Relaxed structures from a DFT study of SiH3CH3 adsorbed on Si-terminated ZrSi2(021) (axes c < a < b)

They can include metastable forms and reference structures, such as a clean host or a free molecule. Learned potentials proposed many of the starting structures, and made any amorphous part.

A slab (CH6Si37Zr18), relaxed in rev-vdW-DF2 with the first 30 atoms held:
62
Lattice="9.9472 0 0 -3.7619 9.2084 0 0 0 27.5" pbc="T T F"
Si 2.498 0.55 6
Si 4.559 3.619 6
Si 6.621 6.689 6
Si 7.399 1.712 6.352
Si -0.487 4.781 6.352
Si 1.575 7.851 6.352
Zr 9.669 0.187 7.045
Zr 1.783 3.256 7.045
Zr 3.845 6.326 7.045
Zr 4.782 1.242 7.301
Zr 6.844 4.311 7.301
Zr -1.041 7.381 7.301
Si -0.833 2.787 7.993
Si 1.229 5.856 7.993
Si 3.291 8.926 7.993
Si 2.007 0.879 8.345
Si 4.068 3.949 8.345
Si 6.13 7.018 8.345
Si 5.917 2.707 9.291
Si -1.969 5.777 9.291
Si 0.093 8.846 9.291
Si 8.756 0.8 9.642
Si 0.871 3.869 9.642
Si 2.932 6.939 9.642
Zr 3.141 2.345 10.335
Zr 5.202 5.414 10.335
Zr -2.683 8.484 10.335
Zr 6.14 0.33 10.591
Zr 8.202 3.4 10.591
Zr 0.316 6.469 10.591
Si 0.517 1.886 11.277
Si 2.573 4.947 11.277
Si 4.635 8.023 11.289
Si 5.399 3.048 11.662
Si -2.488 6.126 11.655
Si -0.418 9.198 11.662
Si 7.232 1.817 12.598
Si -0.663 4.899 12.588
Si 1.414 7.967 12.599
Si 2.267 2.93 13.019
Si 4.307 6.004 12.999
Si -3.568 9.091 12.993
Zr 6.618 4.468 13.626
Zr -1.27 7.532 13.625
Zr 4.572 1.384 13.656
Zr -0.392 2.499 13.862
Zr 1.662 5.556 13.862
Zr 3.733 8.629 13.951
Si 5.99 7.117 14.44
Si 1.803 0.998 14.54
Si 3.879 4.084 14.538
Si 7.02 2.008 14.928
Si -0.864 5.036 14.925
Si 1.16 8.089 14.931
H 3.804 8.794 16.055
H 4.071 6.504 17.003
Si 4.14 7.962 17.289
H -3.334 8.263 17.324
C 5.776 8.548 17.977
H 9.54 0.435 18.077
H 3.009 8.348 18.191
H 5.942 8.11 18.973

A slab (CH6Si37Zr18), relaxed in rev-vdW-DF2 with the first 30 atoms held:
62
Lattice="9.9472 0 0 -3.7619 9.2084 0 0 0 27.5" pbc="T T F"
Si 2.498 0.55 6
Si 4.559 3.619 6
Si 6.621 6.689 6
Si 7.399 1.712 6.352
Si -0.487 4.781 6.352
Si 1.575 7.851 6.352
Zr 9.669 0.187 7.045
Zr 1.783 3.256 7.045
Zr 3.845 6.326 7.045
Zr 4.782 1.242 7.301
Zr 6.844 4.311 7.301
Zr -1.041 7.381 7.301
Si -0.833 2.787 7.993
Si 1.229 5.856 7.993
Si 3.291 8.926 7.993
Si 2.007 0.879 8.345
Si 4.068 3.949 8.345
Si 6.13 7.018 8.345
Si 5.917 2.707 9.291
Si -1.969 5.777 9.291
Si 0.093 8.846 9.291
Si 8.756 0.8 9.642
Si 0.871 3.869 9.642
Si 2.932 6.939 9.642
Zr 3.141 2.345 10.335
Zr 5.202 5.414 10.335
Zr -2.683 8.484 10.335
Zr 6.14 0.33 10.591
Zr 8.202 3.4 10.591
Zr 0.316 6.469 10.591
Si 0.511 1.884 11.289
Si 2.579 4.955 11.277
Si 4.635 8.017 11.277
Si 5.405 3.059 11.662
Si -2.487 6.117 11.662
Si -0.427 9.195 11.655
Si 7.237 1.828 12.599
Si -0.654 4.886 12.598
Si 1.399 7.969 12.588
Si 2.255 2.951 12.993
Si 4.329 5.999 13.02
Si -3.579 9.073 12.999
Zr 4.553 1.393 13.625
Zr -1.267 7.537 13.626
Zr 6.634 4.453 13.656
Zr -0.39 2.49 13.95
Zr 1.669 5.568 13.862
Zr 3.724 8.625 13.862
Si 1.867 0.978 14.44
Si 3.863 4.067 14.542
Si 5.94 7.153 14.537
Si 6.983 1.951 14.931
Si -0.866 5.077 14.928
Si 1.198 8.105 14.925
H -0.314 2.658 16.052
H -0.077 0.352 16.975
Si -0.004 1.806 17.281
H 2.469 2.111 17.345
C 1.625 2.374 17.998
H 1.623 3.465 18.135
H 8.802 2.187 18.172
H 1.784 1.903 18.98

A slab (CH6Si37Zr18), relaxed in rev-vdW-DF2 with the first 30 atoms held:
62
Lattice="9.9472 0 0 -3.7619 9.2084 0 0 0 27.5" pbc="T T F"
Si 2.498 0.55 6
Si 4.559 3.619 6
Si 6.621 6.689 6
Si 7.399 1.712 6.352
Si -0.487 4.781 6.352
Si 1.575 7.851 6.352
Zr 9.669 0.187 7.045
Zr 1.783 3.256 7.045
Zr 3.845 6.326 7.045
Zr 4.782 1.242 7.301
Zr 6.844 4.311 7.301
Zr -1.041 7.381 7.301
Si -0.833 2.787 7.993
Si 1.229 5.856 7.993
Si 3.291 8.926 7.993
Si 2.007 0.879 8.345
Si 4.068 3.949 8.345
Si 6.13 7.018 8.345
Si 5.917 2.707 9.291
Si -1.969 5.777 9.291
Si 0.093 8.846 9.291
Si 8.756 0.8 9.642
Si 0.871 3.869 9.642
Si 2.932 6.939 9.642
Zr 3.141 2.345 10.335
Zr 5.202 5.414 10.335
Zr -2.683 8.484 10.335
Zr 6.14 0.33 10.591
Zr 8.202 3.4 10.591
Zr 0.316 6.469 10.591
Si 0.512 1.879 11.277
Si 2.573 4.953 11.291
Si 4.64 8.024 11.276
Si 5.396 3.057 11.658
Si -2.481 6.128 11.661
Si -0.426 9.188 11.662
Si 7.223 1.831 12.589
Si -0.649 4.897 12.598
Si 1.407 7.957 12.596
Si 2.245 2.935 12.998
Si 4.317 6.02 12.997
Si -3.556 9.072 13.019
Zr 4.557 1.395 13.63
Zr 6.616 4.462 13.627
Zr -1.254 7.523 13.654
Zr -0.399 2.488 13.863
Zr 1.67 5.561 13.943
Zr 3.732 8.637 13.857
Si 3.931 4.041 14.442
Si 1.818 1.021 14.541
Si 5.93 7.141 14.537
Si 7.024 1.963 14.926
Si -0.902 5.021 14.929
Si 1.197 8.14 14.927
H 1.905 5.257 16.045
H 3.669 7.381 17.445
Si 1.893 5.644 17.51
H 4.361 5.758 17.661
H 0.726 6.539 17.751
C 3.532 6.417 17.955
H 1.685 4.332 18.191
H 3.589 6.584 19.041

A slab (CH6Si37Zr18), relaxed in rev-vdW-DF2 with the first 30 atoms held:
62
Lattice="9.9472 0 0 -3.7619 9.2084 0 0 0 27.5" pbc="T T F"
Si 2.498 0.55 6
Si 4.559 3.619 6
Si 6.621 6.689 6
Si 7.399 1.712 6.352
Si -0.487 4.781 6.352
Si 1.575 7.851 6.352
Zr 9.669 0.187 7.045
Zr 1.783 3.256 7.045
Zr 3.845 6.326 7.045
Zr 4.782 1.242 7.301
Zr 6.844 4.311 7.301
Zr -1.041 7.381 7.301
Si -0.833 2.787 7.993
Si 1.229 5.856 7.993
Si 3.291 8.926 7.993
Si 2.007 0.879 8.345
Si 4.068 3.949 8.345
Si 6.13 7.018 8.345
Si 5.917 2.707 9.291
Si -1.969 5.777 9.291
Si 0.093 8.846 9.291
Si 8.756 0.8 9.642
Si 0.871 3.869 9.642
Si 2.932 6.939 9.642
Zr 3.141 2.345 10.335
Zr 5.202 5.414 10.335
Zr -2.683 8.484 10.335
Zr 6.14 0.33 10.591
Zr 8.202 3.4 10.591
Zr 0.316 6.469 10.591
Si 0.512 1.875 11.275
Si 2.576 4.952 11.271
Si 4.643 8.025 11.276
Si 5.395 3.058 11.661
Si -2.492 6.145 11.683
Si -0.446 9.191 11.683
Si 7.221 1.831 12.59
Si -0.67 4.911 12.597
Si 1.386 7.971 12.596
Si 2.254 2.958 12.961
Si 4.3 6.003 12.964
Si -3.552 9.067 13.049
Zr 4.554 1.398 13.643
Zr 6.614 4.464 13.644
Zr -1.263 7.529 13.744
Zr -0.395 2.491 13.853
Zr 1.664 5.564 13.866
Zr 3.731 8.631 13.852
Si 1.852 1.105 14.518
Si 3.876 4.075 14.507
Si 5.864 7.078 14.521
Si 7.03 1.958 14.929
Si -0.858 4.996 14.934
Si 1.236 8.113 14.932
H -1.435 7.657 15.867
H -3.231 8.853 17.057
Si -2.011 8.02 17.229
H 3.382 0.629 17.655
H -2.352 6.693 17.822
H 0.248 8.269 18.233
C -0.651 8.899 18.16
H -0.988 9.139 19.18
